Relaxed structures from a DFT study of these cases:
- P on Mo's site in Mo (Im-3m)
- interstitial P in Mo (Im-3m)

They can include metastable forms and reference structures, such as a clean host or a free molecule. Learned potentials proposed many of the starting structures, and made any amorphous part.

A periodic cell (216 Mo and 1 P atoms), relaxed in r2SCAN:
217
Lattice="-9.4532 9.4532 9.4532 9.4532 -9.4532 9.4532 9.4532 9.4532 -9.4532" pbc="T T T"
Mo 11.029 7.863 -7.84
Mo 7.863 11.029 -7.84
Mo 9.39 9.39 -6.225
Mo 11.029 4.722 -4.722
Mo 7.86 7.86 -4.705
Mo 11.029 7.862 -4.692
Mo 4.722 11.029 -4.722
Mo 7.862 11.029 -4.692
Mo 6.306 6.306 -3.151
Mo 9.452 6.292 -3.143
Mo 12.605 6.292 -3.143
Mo 9.443 9.443 -3.12
Mo 6.292 9.452 -3.143
Mo 6.292 12.605 -3.143
Mo 7.876 1.576 -1.576
Mo 11.029 1.576 -1.575
Mo 14.181 1.576 -1.576
Mo 4.746 4.746 -1.588
Mo 7.881 4.723 -1.575
Mo 11.029 4.72 -1.573
Mo 14.176 4.723 -1.575
Mo 1.576 7.876 -1.576
Mo 4.723 7.881 -1.575
Mo 7.872 7.872 -1.568
Mo 11.029 7.87 -1.564
Mo 1.576 11.029 -1.575
Mo 4.72 11.029 -1.573
Mo 7.87 11.029 -1.564
Mo 1.576 14.181 -1.576
Mo 4.723 14.176 -1.575
Mo 6.305 0.004 0
Mo 9.454 0.003 0
Mo 12.604 0.003 0
Mo 15.752 0.004 0
P 1.576 1.576 0
Mo 6.305 3.147 0
Mo 9.454 3.148 0
Mo 12.604 3.148 0
Mo 15.752 3.147 0
Mo 3.21 3.21 0
Mo 0.004 6.305 0
Mo 3.147 6.305 0
Mo 6.303 6.303 0
Mo 9.452 6.296 0
Mo 12.605 6.296 0
Mo 9.45 9.45 0
Mo 0.003 9.454 0
Mo 3.148 9.454 0
Mo 6.296 9.452 0
Mo 0.003 12.604 0
Mo 3.148 12.604 0
Mo 6.296 12.605 0
Mo 0.004 15.752 0
Mo 3.147 15.752 0
Mo 7.881 -1.572 1.575
Mo 11.029 -1.569 1.573
Mo 14.176 -1.572 1.575
Mo 4.741 1.576 1.613
Mo 7.876 1.576 1.576
Mo 11.029 1.576 1.575
Mo 14.181 1.576 1.576
Mo 1.576 4.741 1.613
Mo 4.746 4.746 1.588
Mo 7.881 4.723 1.575
Mo 11.029 4.72 1.573
Mo 14.176 4.723 1.575
Mo -1.572 7.881 1.575
Mo 1.576 7.876 1.576
Mo 4.723 7.881 1.575
Mo 7.872 7.872 1.568
Mo 11.029 7.87 1.564
Mo -1.569 11.029 1.573
Mo 1.576 11.029 1.575
Mo 4.72 11.029 1.573
Mo 7.87 11.029 1.564
Mo -1.572 14.176 1.575
Mo 1.576 14.181 1.576
Mo 4.723 14.176 1.575
Mo 1.576 1.576 2.161
Mo 9.452 -3.141 3.143
Mo 12.605 -3.141 3.143
Mo 9.452 6.292 3.143
Mo 12.605 6.292 3.143
Mo 9.443 9.443 3.12
Mo -3.141 9.452 3.143
Mo 6.292 9.452 3.143
Mo -3.141 12.605 3.143
Mo 6.292 12.605 3.143
Mo 3.215 -0.064 3.229
Mo 6.319 -0.002 3.156
Mo 9.457 0.004 3.15
Mo 12.6 0.004 3.15
Mo 15.739 -0.002 3.156
Mo 9.457 3.147 3.15
Mo 12.6 3.147 3.15
Mo -0.064 3.215 3.229
Mo 3.215 3.215 3.229
Mo 6.319 3.153 3.156
Mo 15.739 3.153 3.156
Mo -0.002 6.319 3.156
Mo 3.153 6.319 3.156
Mo 6.306 6.306 3.151
Mo 0.004 9.457 3.15
Mo 3.147 9.457 3.15
Mo 0.004 12.6 3.15
Mo 3.147 12.6 3.15
Mo -0.002 15.739 3.156
Mo 3.153 15.739 3.156
Mo 4.744 -1.593 4.748
Mo 7.883 -1.57 4.727
Mo 11.029 -1.571 4.722
Mo 14.174 -1.57 4.727
Mo 7.883 1.576 4.731
Mo 11.029 1.576 4.727
Mo -1.593 4.744 4.748
Mo 4.744 4.744 4.748
Mo 7.883 4.721 4.727
Mo 11.029 4.722 4.722
Mo 14.174 4.721 4.727
Mo -1.57 7.883 4.727
Mo 1.576 7.883 4.731
Mo 4.721 7.883 4.727
Mo 7.86 7.86 4.705
Mo 11.029 7.862 4.692
Mo -1.571 11.029 4.722
Mo 1.576 11.029 4.727
Mo 4.722 11.029 4.722
Mo 7.862 11.029 4.692
Mo -1.57 14.174 4.727
Mo 4.721 14.174 4.727
Mo 4.743 1.576 4.761
Mo 1.576 4.743 4.761
Mo 1.576 1.576 4.862
Mo 9.39 9.39 6.225
Mo 6.298 -3.147 6.302
Mo 9.451 -3.134 6.297
Mo 12.606 -3.134 6.297
Mo 3.162 -0.011 6.333
Mo 6.312 -0.001 6.31
Mo 9.457 0.004 6.303
Mo 12.6 0.004 6.303
Mo 9.457 3.147 6.303
Mo 12.6 3.147 6.303
Mo -0.011 3.162 6.333
Mo 3.162 3.162 6.333
Mo 6.312 3.152 6.31
Mo -3.147 6.298 6.302
Mo -0.001 6.312 6.31
Mo 3.152 6.312 6.31
Mo 6.298 6.298 6.302
Mo 9.451 6.285 6.297
Mo 12.606 6.285 6.297
Mo -3.134 9.451 6.297
Mo 0.004 9.457 6.303
Mo 3.147 9.457 6.303
Mo 6.285 9.451 6.297
Mo -3.134 12.606 6.297
Mo 0.004 12.6 6.303
Mo 3.147 12.6 6.303
Mo 6.285 12.606 6.297
Mo 11.029 -4.712 7.84
Mo 11.029 7.863 7.84
Mo -4.712 11.029 7.84
Mo 7.863 11.029 7.84
Mo 7.858 -4.707 7.865
Mo 4.733 -1.582 7.886
Mo 7.881 -1.572 7.879
Mo 1.576 1.576 7.904
Mo 4.734 1.576 7.889
Mo 7.884 1.576 7.881
Mo -1.582 4.733 7.886
Mo 1.576 4.734 7.889
Mo 4.733 4.733 7.886
Mo 7.881 4.723 7.879
Mo -4.707 7.858 7.865
Mo -1.572 7.881 7.879
Mo 1.576 7.884 7.881
Mo 4.723 7.881 7.879
Mo 7.858 7.858 7.865
Mo 9.394 -6.243 9.453
Mo 6.301 -3.15 9.453
Mo 3.154 -0.003 9.453
Mo 6.308 -0.001 9.453
Mo -0.003 3.154 9.453
Mo 3.154 3.154 9.453
Mo 6.308 3.152 9.453
Mo -3.15 6.301 9.453
Mo -0.001 6.308 9.453
Mo 3.152 6.308 9.453
Mo 6.301 6.301 9.453
Mo -6.243 9.394 9.453
Mo 9.394 9.394 9.453
Mo 7.858 -4.707 11.041
Mo 4.733 -1.582 11.021
Mo 1.576 1.576 11.002
Mo 4.734 1.576 11.017
Mo -1.582 4.733 11.021
Mo 1.576 4.734 11.017
Mo 4.733 4.733 11.021
Mo -4.707 7.858 11.041
Mo 7.858 7.858 11.041
Mo 6.298 -3.147 12.604
Mo 3.162 -0.011 12.573
Mo -0.011 3.162 12.573
Mo 3.162 3.162 12.573
Mo -3.147 6.298 12.604
Mo 6.298 6.298 12.604
Mo 1.576 1.576 14.045
Mo 4.743 1.576 14.145
Mo 1.576 4.743 14.145
Mo 4.744 -1.593 14.158
Mo -1.593 4.744 14.158
Mo 4.744 4.744 14.158
Mo 3.215 -0.064 15.678
Mo -0.064 3.215 15.678
Mo 3.215 3.215 15.678
Mo 1.576 1.576 16.745

A periodic cell (215 Mo and 1 P atoms), relaxed in r2SCAN:
216
Lattice="-9.4532 9.4532 9.4532 9.4532 -9.4532 9.4532 9.4532 9.4532 -9.4532" pbc="T T T"
Mo 7.884 7.884 -7.884
Mo 6.306 6.306 -6.306
Mo 9.453 6.304 -6.304
Mo 6.304 9.453 -6.304
Mo 4.727 4.727 -4.727
Mo 7.879 4.73 -4.73
Mo 11.028 4.73 -4.73
Mo 4.73 7.879 -4.73
Mo 7.877 7.877 -4.729
Mo 4.73 11.028 -4.73
Mo 9.453 3.151 -3.151
Mo 6.303 6.303 -3.156
Mo 9.453 6.302 -3.152
Mo 3.151 9.453 -3.151
Mo 6.302 9.453 -3.152
Mo 3.147 3.147 -3.147
Mo 6.297 3.15 -3.15
Mo 12.609 3.15 -3.15
Mo 3.15 6.297 -3.15
Mo 3.15 12.609 -3.15
Mo 1.57 1.57 -1.57
Mo 4.724 1.576 -1.576
Mo 7.875 1.575 -1.575
Mo 11.031 1.575 -1.575
Mo 14.182 1.576 -1.576
Mo 1.576 4.724 -1.576
Mo 4.724 4.724 -1.574
Mo 7.877 4.727 -1.576
Mo 11.029 4.727 -1.576
Mo 1.575 7.875 -1.575
Mo 4.727 7.877 -1.576
Mo 7.878 7.878 -1.578
Mo 1.575 11.031 -1.575
Mo 4.727 11.029 -1.576
Mo 1.576 14.182 -1.576
P 0 0 0
Mo 3.135 0 0
Mo 6.285 0 0
Mo 9.453 0 0
Mo 12.621 0 0
Mo 15.771 0 0
Mo 0 3.135 0
Mo 3.15 3.15 0
Mo 6.301 3.151 0
Mo 9.453 3.151 0
Mo 12.605 3.151 0
Mo 0 6.285 0
Mo 3.151 6.301 0
Mo 6.303 6.303 0
Mo 9.453 6.302 0
Mo 0 9.453 0
Mo 3.151 9.453 0
Mo 6.302 9.453 0
Mo 0 12.621 0
Mo 3.151 12.605 0
Mo 0 15.771 0
Mo 1.57 -1.57 1.57
Mo 4.724 -1.576 1.576
Mo 7.875 -1.575 1.575
Mo 11.031 -1.575 1.575
Mo 14.182 -1.576 1.576
Mo -1.57 1.57 1.57
Mo 1.57 1.57 1.57
Mo 4.724 1.576 1.576
Mo 7.875 1.575 1.575
Mo 11.031 1.575 1.575
Mo 14.182 1.576 1.576
Mo -1.576 4.724 1.576
Mo 1.576 4.724 1.576
Mo 4.724 4.724 1.574
Mo 7.877 4.727 1.576
Mo 11.029 4.727 1.576
Mo -1.575 7.875 1.575
Mo 1.575 7.875 1.575
Mo 4.727 7.877 1.576
Mo 7.878 7.878 1.578
Mo -1.575 11.031 1.575
Mo 1.575 11.031 1.575
Mo 4.727 11.029 1.576
Mo -1.576 14.182 1.576
Mo 1.576 14.182 1.576
Mo 3.147 -3.147 3.147
Mo 6.297 -3.15 3.15
Mo 12.609 -3.15 3.15
Mo 0 0 3.135
Mo 3.15 0 3.15
Mo -3.147 3.147 3.147
Mo 0 3.15 3.15
Mo 3.147 3.147 3.147
Mo 6.297 3.15 3.15
Mo 12.609 3.15 3.15
Mo -3.15 6.297 3.15
Mo 3.15 6.297 3.15
Mo -3.15 12.609 3.15
Mo 3.15 12.609 3.15
Mo 9.453 -3.151 3.151
Mo 6.301 0 3.151
Mo 9.453 0 3.151
Mo 12.605 0 3.151
Mo 9.453 3.151 3.151
Mo 0 6.301 3.151
Mo 6.303 6.303 3.156
Mo 9.453 6.302 3.152
Mo -3.151 9.453 3.151
Mo 0 9.453 3.151
Mo 3.151 9.453 3.151
Mo 6.302 9.453 3.152
Mo 0 12.605 3.151
Mo 4.727 -4.727 4.727
Mo 7.879 -4.73 4.73
Mo 11.028 -4.73 4.73
Mo 1.576 -1.576 4.724
Mo 4.724 -1.574 4.724
Mo 7.877 -1.576 4.727
Mo 11.029 -1.576 4.727
Mo -1.576 1.576 4.724
Mo 1.576 1.576 4.724
Mo 4.724 1.574 4.724
Mo 7.877 1.576 4.727
Mo 11.029 1.576 4.727
Mo -4.727 4.727 4.727
Mo -1.574 4.724 4.724
Mo 1.574 4.724 4.724
Mo 4.727 4.727 4.727
Mo 7.879 4.73 4.73
Mo 11.028 4.73 4.73
Mo -4.73 7.879 4.73
Mo -1.576 7.877 4.727
Mo 1.576 7.877 4.727
Mo 4.73 7.879 4.73
Mo 7.877 7.877 4.729
Mo -4.73 11.028 4.73
Mo -1.576 11.029 4.727
Mo 1.576 11.029 4.727
Mo 4.73 11.028 4.73
Mo 6.306 -6.306 6.306
Mo 9.453 -6.304 6.304
Mo 6.303 -3.156 6.303
Mo 9.453 -3.152 6.302
Mo 3.15 -3.15 6.297
Mo 0 0 6.285
Mo 3.151 0 6.301
Mo 6.303 0 6.303
Mo 9.453 0 6.302
Mo -3.15 3.15 6.297
Mo 3.15 3.15 6.297
Mo 0 3.151 6.301
Mo 6.303 3.156 6.303
Mo 9.453 3.152 6.302
Mo -6.306 6.306 6.306
Mo -3.156 6.303 6.303
Mo 0 6.303 6.303
Mo 3.156 6.303 6.303
Mo 6.306 6.306 6.306
Mo 9.453 6.304 6.304
Mo -6.304 9.453 6.304
Mo -3.152 9.453 6.302
Mo 0 9.453 6.302
Mo 3.152 9.453 6.302
Mo 6.304 9.453 6.304
Mo 7.884 -7.884 7.884
Mo 4.73 -4.73 7.879
Mo 7.877 -4.729 7.877
Mo 1.575 -1.575 7.875
Mo 4.727 -1.576 7.877
Mo 7.878 -1.578 7.878
Mo -1.575 1.575 7.875
Mo 1.575 1.575 7.875
Mo 4.727 1.576 7.877
Mo 7.878 1.578 7.878
Mo -4.73 4.73 7.879
Mo -1.576 4.727 7.877
Mo 1.576 4.727 7.877
Mo 4.73 4.73 7.879
Mo 7.877 4.729 7.877
Mo -7.884 7.884 7.884
Mo -4.729 7.877 7.877
Mo -1.578 7.878 7.878
Mo 1.578 7.878 7.878
Mo 4.729 7.877 7.877
Mo 7.884 7.884 7.884
Mo 6.304 -6.304 9.453
Mo 3.151 -3.151 9.453
Mo 6.302 -3.152 9.453
Mo 0 0 9.453
Mo 3.151 0 9.453
Mo 6.302 0 9.453
Mo -3.151 3.151 9.453
Mo 0 3.151 9.453
Mo 3.151 3.151 9.453
Mo 6.302 3.152 9.453
Mo -6.304 6.304 9.453
Mo -3.152 6.302 9.453
Mo 0 6.302 9.453
Mo 3.152 6.302 9.453
Mo 6.304 6.304 9.453
Mo 4.73 -4.73 11.028
Mo 1.575 -1.575 11.031
Mo 4.727 -1.576 11.029
Mo -1.575 1.575 11.031
Mo 1.575 1.575 11.031
Mo 4.727 1.576 11.029
Mo -4.73 4.73 11.028
Mo -1.576 4.727 11.029
Mo 1.576 4.727 11.029
Mo 4.73 4.73 11.028
Mo 3.15 -3.15 12.609
Mo 0 0 12.621
Mo 3.151 0 12.605
Mo -3.15 3.15 12.609
Mo 3.15 3.15 12.609
Mo 0 3.151 12.605
Mo 1.576 -1.576 14.182
Mo -1.576 1.576 14.182
Mo 1.576 1.576 14.182
Mo 0 0 15.771
